Relaxed structures from a DFT study of In on Si's site at the 90° Shockley partial in Si (Fd-3m)

They can include metastable forms and reference structures, such as a clean host or a free molecule. Learned potentials proposed many of the starting structures, and made any amorphous part.

The defect in the dipole's cell (InSi575, charge +1), relaxed in r2SCAN:
576
Lattice="18.8602 -18.9094 0.0129 21.0645 18.9094 -0.0214 0 0 15.3992" pbc="T T T"
Si 19.639 -16.15 0.019
Si 21.83 -15.351 0.02
Si 15.067 -12.999 0.014
Si 21.733 -12.995 0.014
Si 17.29 -12.205 0.016
Si 23.919 -12.17 0.012
Si 10.549 -9.869 0.017
Si 17.258 -9.838 0.012
Si 23.886 -9.831 0.008
Si 19.484 -9.054 0.011
Si 19.514 -6.692 0.011
Si 28.304 -5.978 0.019
Si 8.26 -5.885 0.009
Si 15.067 -5.896 0.006
Si 21.742 -5.903 0.008
Si 28.317 -3.647 0.022
Si 15.165 -3.529 0.005
Si 21.848 -3.543 0.008
Si 3.682 -2.757 0.02
Si 17.437 -2.756 0.005
Si 24.083 -2.756 -0.001
Si 17.737 -0.406 0.013
Si 1.089 0.398 0.03
Si 19.976 0.397 -0.004
Si 20.261 2.748 0.006
Si 34.007 2.701 0.013
Si 7.341 2.792 0.002
Si 13.746 2.897 0.015
Si 29.338 3.414 0.032
Si 22.511 3.542 0.007
Si 36.223 3.542 -0.001
Si 15.955 3.607 0.007
Si 29.365 5.82 0.02
Si 16.018 5.943 0.008
Si 22.619 5.901 0.004
Si 31.611 6.637 0.001
Si 18.228 6.712 0.002
Si 24.864 6.675 0.007
Si 24.894 9.043 0.003
Si 11.643 9.07 -0.011
Si 18.249 9.059 0.003
Si 13.85 9.83 0.021
Si 20.457 9.85 -0.002
Si 27.128 9.827 0.013
Si 13.822 12.168 0.049
Si 20.422 12.207 -0.004
Si 27.104 12.204 0.001
Si 16.017 12.958 -0.014
Si 22.633 12.994 -0.005
Si 22.536 15.353 -0.006
Si 18.102 16.136 -0.01
Si 30.507 -2.975 0.094
Si 3.353 -0.398 0.082
Si 7.632 0.428 0.072
Si 13.348 0.615 0.262
In 31.091 -0.524 0.622
Si 11.134 0.618 1.255
Si 11.718 -3.425 1.807
Si 33.462 -0.55 1.792
Si 10.578 2.87 1.76
Si 16.321 -16.143 1.941
Si 18.525 -15.344 1.944
Si 18.421 -12.987 1.939
Si 25.025 -12.957 1.923
Si 13.897 -12.257 1.939
Si 20.629 -12.199 1.937
Si 13.891 -9.863 1.93
Si 20.593 -9.842 1.934
Si 27.187 -9.814 1.907
Si 16.13 -9.063 1.939
Si 29.409 -9.088 1.927
Si 9.431 -9.044 1.942
Si 22.801 -9.045 1.934
Si 29.402 -6.762 1.931
Si 16.163 -6.686 1.941
Si 22.825 -6.694 1.934
Si 9.435 -6.639 1.93
Si 18.409 -5.908 1.937
Si 25.04 -5.915 1.926
Si 11.685 -5.825 1.87
Si 25.124 -3.561 1.931
Si 4.834 -3.535 1.949
Si 18.513 -3.543 1.94
Si 33.755 -2.856 1.943
Si 20.764 -2.753 1.93
Si 14.053 -2.701 1.908
Si 21.044 -0.401 1.913
Si 27.609 -0.434 1.904
Si 23.318 0.385 1.865
Si 37.712 0.407 1.914
Si 23.622 2.736 1.919
Si 4.078 2.762 1.935
Si 16.967 2.757 1.935
Si 32.74 3.374 1.94
Si 19.193 3.546 1.932
Si 25.917 3.483 1.915
Si 6.231 3.609 1.905
Si 12.713 3.731 1.92
Si 32.721 5.795 1.926
Si 19.298 5.902 1.927
Si 25.99 5.862 1.921
Si 12.736 6.04 1.929
Si 14.951 6.74 1.933
Si 21.522 6.697 1.926
Si 8.346 6.77 1.864
Si 28.267 9.027 1.935
Si 14.954 9.07 1.941
Si 21.556 9.057 1.925
Si 23.781 9.845 1.924
Si 17.154 9.852 1.926
Si 17.114 12.197 1.923
Si 23.757 12.21 1.923
Si 19.31 12.99 1.921
Si 25.98 13.007 1.925
Si 19.207 15.342 1.915
Si 21.398 16.144 1.916
Si 21.085 18.503 1.923
Si 31.599 -5.985 2.01
Si 27.34 -2.798 1.958
Si 7.059 -2.707 1.956
Si 14.527 -0.371 2.008
Si 4.483 0.415 2.001
Si 16.744 0.402 1.96
Si 30.386 2.659 2.038
Si 28.251 6.626 1.956
Si 31.554 -3.643 2.056
Si 6.794 -0.34 2.107
Si 29.722 0.402 2.532
Si 11.234 -0.341 3.461
Si 9.47 3.683 3.696
Si 26.09 -9.067 3.839
Si 12.775 -9.032 3.847
Si 26.089 -6.738 3.85
Si 12.79 -6.632 3.825
Si 10.658 -2.649 3.754
Si 24.275 -0.412 3.833
Si 36.627 -0.409 3.82
Si 1.105 0.406 3.847
Si 26.493 0.356 3.795
Si 34.353 0.372 3.75
Si 34.003 2.722 3.846
Si 13.687 2.785 3.826
Si 22.522 3.539 3.842
Si 36.223 3.545 3.841
Si 22.629 5.903 3.845
Si 9.451 6.009 3.766
Si 18.21 6.69 3.85
Si 24.875 6.681 3.841
Si 18.238 9.042 3.847
Si 24.911 9.058 3.843
Si 20.447 9.838 3.849
Si 20.414 12.195 3.846
Si 27.147 12.251 3.845
Si 22.622 12.985 3.844
Si 22.519 15.342 3.841
Si 18.109 16.144 3.841
Si 19.647 -16.144 3.869
Si 21.835 -15.342 3.87
Si 15.07 -13.002 3.86
Si 21.734 -12.99 3.863
Si 17.292 -12.208 3.862
Si 23.928 -12.193 3.858
Si 10.547 -9.871 3.863
Si 17.261 -9.845 3.86
Si 23.888 -9.849 3.855
Si 19.485 -9.06 3.859
Si 19.514 -6.7 3.857
Si 28.307 -6.034 3.853
Si 15.051 -5.87 3.863
Si 21.737 -5.908 3.857
Si 8.322 -5.806 3.863
Si 28.32 -3.723 3.867
Si 21.835 -3.553 3.854
Si 34.813 -3.618 3.881
Si 15.123 -3.492 3.869
Si 8.31 -3.39 3.854
Si 3.657 -2.766 3.863
Si 24.058 -2.765 3.852
Si 17.416 -2.743 3.866
Si 3.337 -0.405 3.869
Si 17.718 -0.393 3.92
Si 13.43 0.426 3.901
Si 19.989 0.396 3.87
Si 20.271 2.748 3.853
Si 26.981 2.689 3.879
Si 7.296 2.893 3.857
Si 15.903 3.555 3.855
Si 29.353 5.833 3.917
Si 15.995 5.908 3.856
Si 31.608 6.634 3.856
Si 11.644 6.773 3.851
Si 11.638 9.094 3.857
Si 13.856 9.819 3.871
Si 27.149 9.858 3.851
Si 13.839 12.147 3.898
Si 16.025 12.953 3.866
Si 30.452 -2.845 4.012
Si 29.314 3.429 3.982
Si 7.706 0.603 4.121
Si 29.86 -0.618 4.645
Si 9.909 0.607 5.123
Si 27.64 -0.623 5.569
Si 10.449 2.851 5.628
Si 11.708 -3.434 5.739
Si 33.43 -0.431 5.728
Si 37.739 0.402 5.731
Si 8.357 6.749 5.715
Si 16.308 -16.152 5.792
Si 18.515 -15.354 5.795
Si 18.414 -12.995 5.791
Si 25.023 -12.944 5.796
Si 13.941 -12.204 5.785
Si 20.623 -12.207 5.789
Si 20.584 -9.852 5.786
Si 13.913 -9.829 5.772
Si 27.193 -9.826 5.759
Si 22.792 -9.062 5.78
Si 29.4 -9.064 5.792
Si 9.428 -9.048 5.789
Si 16.147 -9.047 5.782
Si 16.175 -6.679 5.779
Si 22.808 -6.717 5.782
Si 29.396 -6.74 5.798
Si 9.433 -6.646 5.785
Si 31.601 -5.997 5.831
Si 18.419 -5.906 5.781
Si 25.018 -5.95 5.776
Si 11.679 -5.832 5.763
Si 4.819 -3.551 5.779
Si 25.069 -3.617 5.781
Si 18.523 -3.547 5.78
Si 27.275 -2.909 5.776
Si 20.771 -2.752 5.78
Si 33.707 -2.795 5.783
Si 7.029 -2.709 5.77
Si 14.014 -2.695 5.818
Si 21.048 -0.402 5.79
Si 4.324 0.408 5.82
Si 16.586 0.407 5.845
Si 23.28 0.405 5.775
Si 16.955 2.75 5.782
Si 4.081 2.773 5.783
Si 23.592 2.753 5.78
Si 19.189 3.539 5.774
Si 25.866 3.526 5.778
Si 32.861 3.515 5.794
Si 6.239 3.63 5.8
Si 12.661 3.585 5.753
Si 12.705 5.93 5.761
Si 19.296 5.899 5.774
Si 25.969 5.893 5.777
Si 32.783 5.887 5.779
Si 14.918 6.696 5.78
Si 21.524 6.687 5.771
Si 28.222 6.669 5.81
Si 14.939 9.038 5.792
Si 21.556 9.048 5.771
Si 28.255 9.054 5.785
Si 17.148 9.814 5.776
Si 23.782 9.832 5.769
Si 17.125 12.155 5.774
Si 23.752 12.198 5.766
Si 19.311 12.985 5.771
Si 25.973 12.994 5.767
Si 19.217 15.342 5.766
Si 21.408 16.145 5.768
Si 21.13 18.51 5.757
Si 31.574 -3.669 5.878
Si 6.531 -0.374 5.881
Si 14.264 -0.333 5.946
Si 30.635 2.687 5.887
Si 31.251 0.383 6.203
Si 9.814 -0.373 7.309
Si 10.409 -2.681 7.597
Si 24.416 -0.408 7.646
Si 26.721 0.338 7.552
Si 34.523 0.367 7.617
Si 9.467 3.675 7.587
Si 9.442 5.998 7.641
Si 19.648 -16.148 7.72
Si 21.836 -15.347 7.72
Si 15.071 -12.995 7.715
Si 21.74 -12.989 7.714
Si 17.292 -12.202 7.717
Si 23.925 -12.161 7.712
Si 10.547 -9.863 7.717
Si 17.259 -9.836 7.713
Si 23.897 -9.819 7.708
Si 12.782 -9.051 7.698
Si 19.485 -9.052 7.711
Si 26.105 -9.038 7.685
Si 12.811 -6.666 7.675
Si 19.513 -6.691 7.711
Si 26.124 -6.698 7.699
Si 8.259 -5.883 7.709
Si 15.065 -5.895 7.706
Si 21.74 -5.903 7.708
Si 28.338 -5.933 7.719
Si 28.381 -3.587 7.728
Si 34.81 -3.633 7.684
Si 8.185 -3.51 7.698
Si 15.163 -3.528 7.705
Si 21.84 -3.543 7.71
Si 3.683 -2.759 7.72
Si 17.435 -2.755 7.706
Si 24.071 -2.754 7.702
Si 17.733 -0.405 7.714
Si 36.736 -0.411 7.669
Si 1.11 0.401 7.734
Si 19.969 0.399 7.698
Si 20.256 2.749 7.705
Si 27.013 2.696 7.666
Si 34.018 2.704 7.718
Si 7.342 2.79 7.701
Si 13.746 2.895 7.715
Si 29.325 3.436 7.739
Si 22.504 3.544 7.705
Si 36.229 3.549 7.706
Si 15.955 3.605 7.705
Si 29.357 5.834 7.718
Si 16.019 5.941 7.705
Si 22.616 5.903 7.703
Si 31.606 6.646 7.7
Si 11.647 6.74 7.681
Si 18.229 6.709 7.702
Si 24.859 6.678 7.705
Si 24.892 9.045 7.701
Si 11.644 9.063 7.687
Si 18.251 9.055 7.704
Si 13.85 9.825 7.716
Si 20.459 9.847 7.697
Si 27.125 9.834 7.71
Si 13.828 12.159 7.744
Si 20.426 12.202 7.695
Si 27.102 12.208 7.699
Si 16.023 12.941 7.686
Si 22.635 12.992 7.694
Si 22.539 15.35 7.693
Si 18.109 16.133 7.688
Si 30.597 -2.848 7.84
Si 3.366 -0.399 7.783
Si 7.63 0.427 7.772
Si 13.349 0.613 7.962
Si 31.151 -0.608 8.369
Si 11.135 0.617 8.954
Si 33.353 -0.607 9.38
Si 11.718 -3.423 9.507
Si 10.579 2.868 9.46
Si 16.33 -16.145 9.641
Si 18.531 -15.344 9.643
Si 18.424 -12.987 9.638
Si 25.024 -12.96 9.622
Si 13.895 -12.255 9.637
Si 20.631 -12.198 9.636
Si 13.89 -9.862 9.629
Si 20.595 -9.841 9.633
Si 27.186 -9.821 9.605
Si 16.129 -9.062 9.639
Si 29.404 -9.098 9.622
Si 9.429 -9.039 9.642
Si 22.803 -9.043 9.633
Si 29.399 -6.778 9.627
Si 16.162 -6.685 9.641
Si 22.828 -6.692 9.631
Si 9.434 -6.635 9.63
Si 18.407 -5.907 9.637
Si 25.043 -5.911 9.623
Si 11.685 -5.823 9.57
Si 25.129 -3.559 9.625
Si 4.835 -3.537 9.65
Si 18.509 -3.543 9.641
Si 33.751 -2.9 9.628
Si 20.758 -2.752 9.631
Si 27.344 -2.788 9.65
Si 14.053 -2.699 9.61
Si 21.034 -0.399 9.619
Si 27.582 -0.43 9.571
Si 23.301 0.391 9.574
Si 37.736 0.406 9.607
Si 23.614 2.741 9.618
Si 4.08 2.76 9.634
Si 16.967 2.758 9.636
Si 32.73 3.383 9.63
Si 19.193 3.546 9.634
Si 25.906 3.492 9.615
Si 6.231 3.607 9.605
Si 12.713 3.729 9.62
Si 32.719 5.8 9.62
Si 19.298 5.902 9.629
Si 25.985 5.87 9.62
Si 12.737 6.037 9.628
Si 28.243 6.643 9.65
Si 14.953 6.735 9.63
Si 21.522 6.696 9.628
Si 8.343 6.766 9.562
Si 28.263 9.038 9.632
Si 14.957 9.064 9.636
Si 21.557 9.056 9.626
Si 17.156 9.847 9.626
Si 23.781 9.844 9.625
Si 17.12 12.191 9.624
Si 23.757 12.209 9.623
Si 19.314 12.986 9.62
Si 25.98 13.006 9.626
Si 19.212 15.337 9.614
Si 21.4 16.141 9.615
Si 21.1 18.501 9.621
Si 31.594 -6.017 9.705
Si 7.059 -2.708 9.657
Si 14.528 -0.371 9.71
Si 4.487 0.414 9.704
Si 16.745 0.403 9.664
Si 30.375 2.648 9.717
Si 31.576 -3.692 9.766
Si 6.797 -0.342 9.809
Si 29.775 0.341 9.973
Si 11.234 -0.34 11.162
Si 34.309 0.345 11.366
Si 9.471 3.681 11.396
Si 26.087 -9.071 11.536
Si 12.775 -9.031 11.546
Si 26.087 -6.742 11.546
Si 12.791 -6.631 11.524
Si 28.303 -6.041 11.546
Si 21.839 -3.549 11.55
Si 24.063 -2.759 11.544
Si 10.657 -2.648 11.455
Si 24.293 -0.404 11.527
Si 36.603 -0.415 11.474
Si 1.108 0.405 11.548
Si 26.515 0.364 11.483
Si 33.995 2.705 11.523
Si 13.686 2.785 11.527
Si 22.523 3.54 11.547
Si 36.216 3.535 11.533
Si 22.629 5.904 11.548
Si 9.451 6.006 11.463
Si 24.875 6.682 11.545
Si 11.644 6.771 11.549
Si 18.238 9.041 11.549
Si 24.911 9.059 11.545
Si 20.414 12.195 11.547
Si 27.147 12.251 11.547
Si 22.623 12.983 11.546
Si 22.519 15.34 11.541
Si 18.109 16.143 11.536
Si 19.651 -16.146 11.568
Si 21.837 -15.343 11.569
Si 15.066 -13.008 11.556
Si 21.733 -12.992 11.562
Si 17.289 -12.212 11.56
Si 23.926 -12.195 11.556
Si 10.547 -9.869 11.562
Si 23.887 -9.851 11.554
Si 17.26 -9.847 11.558
Si 19.485 -9.06 11.557
Si 19.516 -6.7 11.556
Si 15.051 -5.869 11.564
Si 21.739 -5.905 11.554
Si 8.322 -5.805 11.564
Si 28.324 -3.732 11.552
Si 34.811 -3.611 11.583
Si 15.124 -3.491 11.57
Si 8.311 -3.39 11.555
Si 3.658 -2.768 11.565
Si 17.416 -2.742 11.568
Si 3.339 -0.408 11.572
Si 17.719 -0.392 11.625
Si 13.429 0.427 11.602
Si 19.99 0.397 11.578
Si 20.272 2.748 11.556
Si 26.981 2.7 11.571
Si 7.297 2.891 11.556
Si 29.307 3.454 11.647
Si 15.903 3.555 11.557
Si 29.348 5.843 11.6
Si 15.995 5.909 11.557
Si 31.607 6.636 11.552
Si 18.21 6.69 11.552
Si 11.638 9.091 11.553
Si 13.86 9.806 11.567
Si 20.447 9.838 11.551
Si 27.15 9.858 11.554
Si 13.845 12.127 11.59
Si 16.022 12.955 11.558
Si 30.464 -2.876 11.692
Si 7.706 0.602 11.823
Si 29.904 -0.619 12.15
Si 9.909 0.608 12.824
Si 27.712 -0.621 13.222
Si 10.449 2.852 13.329
Si 11.708 -3.434 13.439
Si 33.44 -0.413 13.378
Si 37.706 0.396 13.405
Si 8.357 6.747 13.412
Si 21.109 18.508 13.447
Si 16.302 -16.155 13.483
Si 18.511 -15.358 13.49
Si 18.41 -12.998 13.489
Si 25.022 -12.945 13.495
Si 13.942 -12.206 13.481
Si 20.62 -12.21 13.488
Si 20.582 -9.853 13.485
Si 13.913 -9.829 13.47
Si 27.191 -9.829 13.457
Si 9.429 -9.051 13.489
Si 22.79 -9.063 13.478
Si 29.399 -9.067 13.488
Si 16.148 -9.048 13.481
Si 16.177 -6.679 13.478
Si 22.808 -6.716 13.479
Si 29.391 -6.742 13.494
Si 9.433 -6.649 13.486
Si 31.607 -6.021 13.518
Si 18.421 -5.906 13.48
Si 25.018 -5.948 13.471
Si 11.679 -5.833 13.463
Si 4.819 -3.552 13.481
Si 25.076 -3.61 13.47
Si 18.527 -3.546 13.48
Si 27.284 -2.902 13.456
Si 20.777 -2.752 13.48
Si 33.685 -2.785 13.477
Si 7.029 -2.709 13.471
Si 14.014 -2.695 13.518
Si 21.066 -0.402 13.493
Si 4.322 0.408 13.522
Si 16.585 0.408 13.547
Si 23.307 0.4 13.478
Si 30.62 2.721 13.531
Si 4.08 2.772 13.483
Si 16.955 2.751 13.484
Si 23.601 2.751 13.481
Si 19.19 3.54 13.477
Si 25.875 3.523 13.48
Si 32.862 3.51 13.478
Si 6.238 3.629 13.5
Si 12.661 3.587 13.454
Si 12.705 5.933 13.461
Si 19.296 5.9 13.476
Si 25.973 5.891 13.479
Si 32.786 5.884 13.473
Si 14.918 6.698 13.483
Si 21.524 6.688 13.474
Si 28.229 6.661 13.509
Si 14.938 9.039 13.495
Si 21.556 9.049 13.473
Si 28.258 9.047 13.487
Si 17.146 9.821 13.475
Si 23.782 9.832 13.472
Si 17.118 12.164 13.473
Si 23.752 12.198 13.468
Si 19.307 12.988 13.47
Si 25.973 12.992 13.47
Si 19.211 15.346 13.466
Si 21.405 16.145 13.467
Si 31.563 -3.7 13.565
Si 6.53 -0.374 13.583
Si 14.263 -0.333 13.647
Si 31.268 0.443 13.66
Si 9.814 -0.372 15.009
Si 26.795 0.325 15.244
Si 10.409 -2.682 15.297
Si 24.463 -0.415 15.345
Si 34.506 0.365 15.315
Si 9.466 3.677 15.287
Si 9.442 6.002 15.34
Si 12.783 -9.054 15.397
Si 26.092 -9.059 15.384
Si 12.812 -6.667 15.374
Si 26.097 -6.726 15.397
Si 34.789 -3.613 15.385
Si 8.185 -3.511 15.398
Si 36.723 -0.41 15.361
Si 27.028 2.687 15.366
Si 11.647 6.744 15.381
